Relaxed structures: P63/mmc CuS(0001) on F-43m BeSe(111)A

4 cells of CuS(0001) on 4 of BeSe(111)A, with [2-1-10] along [10-1]; the film is strained by −2.9% and −2.9% in the plane and +1.4% along its normal. The learned potential PET-MAD placed the film on the substrate, for up to three pairs of terminations. DFT then relaxed up to 6 Å on each side of the interface, with the rest of the substrate held and the rest of the film rigid, and the same atoms of each slab alone.

The interface (32 Be, 24 Cu, 24 S and 32 Se atoms), relaxed in r2SCAN+rVV10:
112
Lattice="7.291 0 0 3.6455 6.3142 0 0 0 51.2" pbc="T T F"
Se 5.47 1.049 6.822
Be 1.828 3.153 6.758
Se 1.827 1.054 6.856
Se 3.643 4.205 6.857
Se 7.3 4.203 6.856
Be 3.772 2.031 7.726
Be 7.172 2.031 7.722
Be 9.114 5.4 7.726
Be 5.473 5.257 7.796
Se 3.65 2.103 9.955
Se 7.291 2.102 9.952
Se 5.47 5.261 9.972
Se 9.116 5.264 9.955
Be 3.667 0.012 10.697
Be 7.273 0.012 10.697
Be 5.471 3.134 10.696
Be 1.823 3.156 10.69
Se 0 0 12.921
Se 3.646 0 12.921
Se 1.823 3.157 12.921
Se 5.468 3.157 12.921
Be 1.823 1.052 13.665
Be 5.468 1.052 13.665
Be 3.646 4.209 13.665
Be 7.291 4.209 13.665
Se 1.823 1.052 15.897
Se 5.468 1.052 15.897
Se 3.646 4.209 15.897
Se 7.291 4.209 15.897
Be 3.646 2.105 16.641
Be 7.291 2.105 16.641
Be 5.468 5.262 16.641
Be 9.114 5.262 16.641
Se 3.646 2.105 18.874
Se 7.291 2.105 18.874
Se 5.468 5.262 18.874
Se 9.114 5.262 18.874
Be 0 0 19.618
Be 3.646 0 19.618
Be 1.823 3.157 19.618
Be 5.468 3.157 19.618
Se 0 0 21.85
Se 3.646 0 21.85
Se 1.823 3.157 21.85
Se 5.468 3.157 21.85
Be 1.823 1.052 22.594
Be 5.468 1.052 22.594
Be 3.646 4.209 22.594
Be 7.291 4.209 22.594
Se 1.827 1.047 24.825
Se 5.475 1.047 24.825
Se 3.652 4.214 24.826
Se 7.298 4.199 24.818
Be 3.651 2.103 25.511
Be 7.297 2.097 25.583
Be 5.489 5.252 25.572
Be 9.109 5.253 25.573
Se 3.642 2.249 27.805
Se 7.287 2.16 27.817
Se 5.383 5.462 27.805
Se 9.187 5.458 27.806
Be 3.641 0.038 28.227
Be 5.557 3.354 28.198
Be 9.018 3.352 28.206
Cu 7.377 1.571 30.244
Cu 5.527 4.71 30.178
Cu 9.209 4.709 30.184
Cu 3.728 1.492 30.258
S 1.878 0.506 30.904
S 5.579 0.506 30.905
S 3.724 3.646 30.878
S 7.369 3.698 30.854
S 1.914 0.621 33.011
S 5.553 0.62 33.011
S 3.733 3.779 32.99
S 7.378 3.788 32.974
Cu 1.899 2.731 33.741
Cu 5.559 2.731 33.741
Cu 3.73 5.879 33.747
Cu 7.375 5.873 33.751
Cu 3.746 1.62 36.047
Cu 7.391 1.62 36.047
S 1.923 2.672 36.047
S 5.568 2.672 36.047
Cu 5.568 4.777 36.047
Cu 9.214 4.777 36.047
S 3.745 5.83 36.047
S 7.391 5.83 36.047
Cu 1.922 2.672 38.373
Cu 5.567 2.672 38.373
Cu 3.744 5.829 38.373
Cu 7.39 5.829 38.373
S 1.921 0.567 39.126
S 5.567 0.567 39.126
S 3.744 3.724 39.126
S 7.389 3.724 39.126
S 1.923 0.563 41.213
S 5.568 0.563 41.213
S 3.745 3.72 41.213
S 7.391 3.72 41.213
Cu 3.745 1.614 41.999
Cu 7.391 1.614 41.999
Cu 5.568 4.771 41.999
Cu 9.213 4.771 41.999
S 3.744 1.621 44.267
S 7.39 1.621 44.267
S 5.567 4.778 44.267
S 9.213 4.778 44.267
Cu 1.922 2.674 44.432
Cu 5.568 2.674 44.432
Cu 3.745 5.831 44.432
Cu 7.39 5.831 44.432

The strained slab of P63/mmc CuS(0001) alone (24 Cu and 24 S atoms), relaxed in r2SCAN+rVV10:
48
Lattice="7.291 0 0 3.6455 6.3142 0 0 0 28" pbc="T T F"
Cu 3.771 1.635 7.066
Cu 7.416 1.635 7.066
Cu 5.594 4.793 7.065
Cu 9.239 4.792 7.066
S 1.948 0.583 7.341
S 5.593 0.583 7.342
S 3.772 3.74 7.341
S 7.417 3.74 7.34
S 1.951 0.585 9.507
S 5.596 0.584 9.508
S 3.774 3.742 9.507
S 7.419 3.741 9.506
Cu 1.948 2.688 10.292
Cu 5.594 2.688 10.293
Cu 3.771 5.845 10.293
Cu 7.416 5.844 10.293
Cu 3.796 1.649 12.575
Cu 7.441 1.649 12.575
S 1.972 2.701 12.574
S 5.618 2.701 12.574
Cu 5.618 4.806 12.575
Cu 9.264 4.806 12.575
S 3.795 5.858 12.574
S 7.441 5.858 12.574
Cu 1.971 2.7 14.901
Cu 5.617 2.7 14.901
Cu 3.794 5.858 14.901
Cu 7.44 5.858 14.901
S 1.971 0.596 15.654
S 5.617 0.596 15.654
S 3.794 3.753 15.654
S 7.439 3.753 15.654
S 1.973 0.591 17.741
S 5.618 0.591 17.741
S 3.795 3.748 17.741
S 7.441 3.748 17.741
Cu 3.795 1.643 18.527
Cu 7.441 1.643 18.527
Cu 5.618 4.8 18.527
Cu 9.263 4.8 18.527
S 3.794 1.649 20.795
S 7.44 1.649 20.795
S 5.617 4.807 20.795
S 9.262 4.807 20.795
Cu 1.972 2.702 20.96
Cu 5.618 2.702 20.96
Cu 3.795 5.859 20.96
Cu 7.44 5.859 20.96

The interface (32 Be, 24 Cu, 24 S and 32 Se atoms), relaxed in r2SCAN+rVV10:
112
Lattice="7.291 0 0 3.6455 6.3142 0 0 0 51.2" pbc="T T F"
Se 5.47 1.049 6.845
Be 1.828 3.153 6.781
Se 1.827 1.054 6.879
Se 3.643 4.205 6.88
Se 7.3 4.203 6.879
Be 3.772 2.031 7.749
Be 7.172 2.031 7.745
Be 9.114 5.4 7.749
Be 5.473 5.257 7.819
Se 3.65 2.103 9.978
Se 7.291 2.102 9.975
Se 5.47 5.261 9.995
Se 9.116 5.264 9.978
Be 3.667 0.012 10.72
Be 7.273 0.012 10.72
Be 5.471 3.134 10.72
Be 1.823 3.156 10.713
Se 0 0 12.944
Se 3.646 0 12.944
Se 1.823 3.157 12.944
Se 5.468 3.157 12.944
Be 1.823 1.052 13.688
Be 5.468 1.052 13.688
Be 3.646 4.209 13.688
Be 7.291 4.209 13.688
Se 1.823 1.052 15.92
Se 5.468 1.052 15.92
Se 3.646 4.209 15.92
Se 7.291 4.209 15.92
Be 3.646 2.105 16.664
Be 7.291 2.105 16.664
Be 5.468 5.262 16.664
Be 9.114 5.262 16.664
Se 3.646 2.105 18.897
Se 7.291 2.105 18.897
Se 5.468 5.262 18.897
Se 9.114 5.262 18.897
Be 0 0 19.641
Be 3.646 0 19.641
Be 1.823 3.157 19.641
Be 5.468 3.157 19.641
Se 0 0 21.873
Se 3.646 0 21.873
Se 1.823 3.157 21.873
Se 5.468 3.157 21.873
Be 1.823 1.052 22.617
Be 5.468 1.052 22.617
Be 3.646 4.209 22.617
Be 7.291 4.209 22.617
Se 1.811 1.046 24.839
Se 5.455 1.058 24.839
Se 3.644 4.219 24.84
Se 7.291 4.209 24.848
Be 3.623 2.115 25.551
Be 7.277 2.093 25.578
Be 5.47 5.258 25.626
Be 9.116 5.276 25.581
Se 3.616 2.115 27.779
Se 7.26 2.122 27.809
Se 5.36 5.32 27.816
Se 9.081 5.272 27.813
Be 5.466 3.254 28.441
Be 7.203 6.252 28.439
Be 9.084 3.168 28.513
Cu 5.971 0.754 29.506
S 5.657 2.858 30.626
S 7.63 6.271 30.629
S 1.943 3.064 30.652
S 3.882 6.155 30.825
Cu 2.082 0.931 30.928
Cu 3.858 4.014 30.941
Cu 7.369 4.146 30.931
Cu 5.506 3.12 32.943
Cu 7.322 6.271 32.943
Cu 1.849 3.122 32.996
Cu 3.664 6.282 33.011
S 3.685 2.062 33.753
S 7.317 2.057 33.763
S 5.5 5.223 33.762
S 9.148 5.233 33.763
S 3.694 2.056 35.851
S 7.339 2.056 35.851
S 5.516 5.213 35.851
S 9.162 5.213 35.851
Cu 1.871 1.004 36.604
Cu 5.516 1.004 36.604
Cu 3.694 4.161 36.604
Cu 7.339 4.161 36.604
S 1.872 1.003 38.93
S 5.518 1.003 38.93
Cu 1.872 3.107 38.93
Cu 5.518 3.107 38.93
S 3.695 4.16 38.93
S 7.341 4.16 38.93
Cu 3.695 6.264 38.93
Cu 7.341 6.264 38.93
Cu 1.849 1.006 41.239
Cu 5.494 1.006 41.239
Cu 3.671 4.164 41.239
Cu 7.317 4.164 41.239
S 3.671 2.059 41.983
S 7.317 2.059 41.983
S 5.494 5.216 41.983
S 9.139 5.216 41.983
S 3.669 2.07 44.169
S 7.314 2.07 44.169
S 5.492 5.227 44.169
S 9.137 5.227 44.169
Cu 1.846 3.121 44.464
Cu 5.492 3.121 44.464
Cu 3.669 6.278 44.464
Cu 7.314 6.278 44.464

The strained slab of P63/mmc CuS(0001) alone (24 Cu and 24 S atoms), relaxed in r2SCAN+rVV10:
48
Lattice="7.291 0 0 3.6455 6.3142 0 0 0 28" pbc="T T F"
Cu 1.84 1.016 7.034
Cu 5.486 1.016 7.034
Cu 3.663 4.173 7.034
Cu 7.309 4.173 7.034
S 1.842 3.122 7.2
S 5.487 3.122 7.2
S 3.665 6.279 7.2
S 7.31 6.279 7.2
Cu 1.847 3.124 9.461
Cu 5.493 3.124 9.461
Cu 3.67 6.281 9.461
Cu 7.316 6.281 9.461
S 3.671 2.072 10.264
S 7.316 2.072 10.264
S 5.494 5.229 10.264
S 9.139 5.229 10.264
S 3.669 2.076 12.348
S 7.315 2.076 12.348
S 5.492 5.233 12.348
S 9.138 5.233 12.348
Cu 1.847 1.023 13.101
Cu 5.492 1.023 13.101
Cu 3.669 4.181 13.101
Cu 7.315 4.181 13.101
S 1.848 1.022 15.427
S 5.493 1.022 15.427
Cu 1.848 3.127 15.427
Cu 5.494 3.127 15.427
S 3.671 4.179 15.427
S 7.316 4.179 15.427
Cu 3.671 6.284 15.427
Cu 7.316 6.284 15.427
Cu 1.824 1.026 17.736
Cu 5.47 1.026 17.736
Cu 3.647 4.183 17.736
Cu 7.292 4.183 17.736
S 3.647 2.079 18.479
S 7.292 2.079 18.479
S 5.469 5.236 18.479
S 9.115 5.236 18.479
S 3.645 2.09 20.666
S 7.29 2.09 20.666
S 5.467 5.247 20.666
S 9.113 5.247 20.666
Cu 1.822 3.141 20.961
Cu 5.467 3.141 20.961
Cu 3.644 6.298 20.961
Cu 7.29 6.298 20.961

The interface (32 Be, 24 Cu, 24 S and 32 Se atoms), relaxed in r2SCAN+rVV10:
112
Lattice="7.291 0 0 3.6455 6.3142 0 0 0 53.76" pbc="T T F"
Se 1.846 1.063 7.075
Se 5.451 1.058 7.069
Se 3.643 4.186 7.069
Be 3.651 2.104 7.937
Be 7.292 1.642 7.997
Be 5.066 5.489 7.996
Be 9.51 5.487 7.995
Se 7.293 2.123 10.146
Se 5.487 5.253 10.147
Se 9.098 5.252 10.143
Se 3.647 2.105 10.171
Be 0 0 10.899
Be 3.647 0.022 10.894
Be 1.843 3.148 10.894
Be 5.451 3.147 10.894
Se 0 0 13.121
Se 3.646 0 13.121
Se 1.823 3.157 13.121
Se 5.468 3.157 13.121
Be 1.823 1.052 13.865
Be 5.468 1.052 13.865
Be 3.646 4.209 13.865
Be 7.291 4.209 13.865
Se 1.823 1.052 16.098
Se 5.468 1.052 16.098
Se 3.646 4.209 16.098
Se 7.291 4.209 16.098
Be 3.646 2.105 16.842
Be 7.291 2.105 16.842
Be 5.468 5.262 16.842
Be 9.114 5.262 16.842
Se 3.646 2.105 19.074
Se 7.291 2.105 19.074
Se 5.468 5.262 19.074
Se 9.114 5.262 19.074
Be 0 0 19.818
Be 3.646 0 19.818
Be 1.823 3.157 19.818
Be 5.468 3.157 19.818
Se 0 0 22.051
Se 3.646 0 22.051
Se 1.823 3.157 22.051
Se 5.468 3.157 22.051
Be 1.823 1.052 22.795
Be 5.468 1.052 22.795
Be 3.646 4.209 22.795
Be 7.291 4.209 22.795
Se 1.825 1.046 25.015
Se 5.449 1.007 25.033
Se 7.314 4.247 25.031
Se 3.644 4.204 25.073
Be 7.266 2.12 25.603
Be 3.647 2.085 25.768
Be 5.478 5.262 25.771
Be 9.139 5.241 25.919
Se 7.233 2.137 27.762
Se 3.639 2.045 28.057
Se 5.484 5.293 28.056
Be 5.454 3.165 28.265
Se 9.248 5.159 28.352
Be 7.408 6.223 28.379
Be 7.43 0.26 28.927
Be 1.698 2.806 28.95
Se 1.139 1.365 30.549
Cu 7.459 2.784 32.362
Cu 5.625 6.204 32.424
Cu 3.877 2.981 32.722
S 5.732 4.048 32.82
Cu 9.322 6.069 32.883
S 9.252 3.925 33.015
S 3.833 0.85 33.083
S 7.488 0.81 33.402
S 5.686 4.001 35.038
S 3.834 0.822 35.22
S 9.284 3.95 35.171
S 7.455 0.793 35.462
Cu 2.041 1.885 36.008
Cu 5.603 1.972 35.982
Cu 3.859 4.909 35.975
Cu 7.467 5.015 35.977
S 2.061 1.873 38.291
S 5.706 1.873 38.291
Cu 3.884 2.925 38.292
Cu 7.53 2.925 38.292
S 3.884 5.03 38.291
S 7.529 5.03 38.291
Cu 5.707 6.083 38.292
Cu 9.352 6.083 38.292
Cu 2.06 1.874 40.618
Cu 5.705 1.874 40.618
Cu 3.883 5.031 40.618
Cu 7.528 5.031 40.618
S 3.882 0.821 41.371
S 7.528 0.821 41.371
S 5.705 3.978 41.371
S 9.351 3.978 41.371
S 3.884 0.826 43.458
S 7.529 0.826 43.458
S 5.706 3.983 43.458
S 9.352 3.983 43.458
Cu 3.883 2.932 44.244
Cu 7.529 2.932 44.244
Cu 5.706 6.089 44.244
Cu 9.352 6.089 44.244
S 3.883 2.925 46.512
S 7.528 2.925 46.512
S 5.705 6.082 46.512
S 9.351 6.082 46.512
Cu 2.061 1.872 46.677
Cu 5.706 1.872 46.677
Cu 3.883 5.029 46.677
Cu 7.529 5.029 46.677
